Relaxed surfaces of Bi4Se2S (R-3m)

Miller indices refer to the conventional cell with roughly a = 4.3 Å, c = 41.2 Å. A slab's termination, or an adsorbate's site, needn't be the most stable one. Unless it was free, the lattice is the bulk crystal's, which may come from another functional.

A (0001) slab (4 Bi, 1 S and 2 Se atoms), relaxed in r2SCAN+D4 with the first 3 atoms held:
7
Lattice="4.2275 0 0 -2.1138 3.6611 0 0 0 25.4294" pbc="T T F"
S 2.114 1.22 10.491
Bi 0 0 12.228
Se 0 2.441 13.751
Se 0 0 7.214
Bi 0 2.441 8.709
Bi 2.114 1.22 16.499
Bi 0 0 18.256
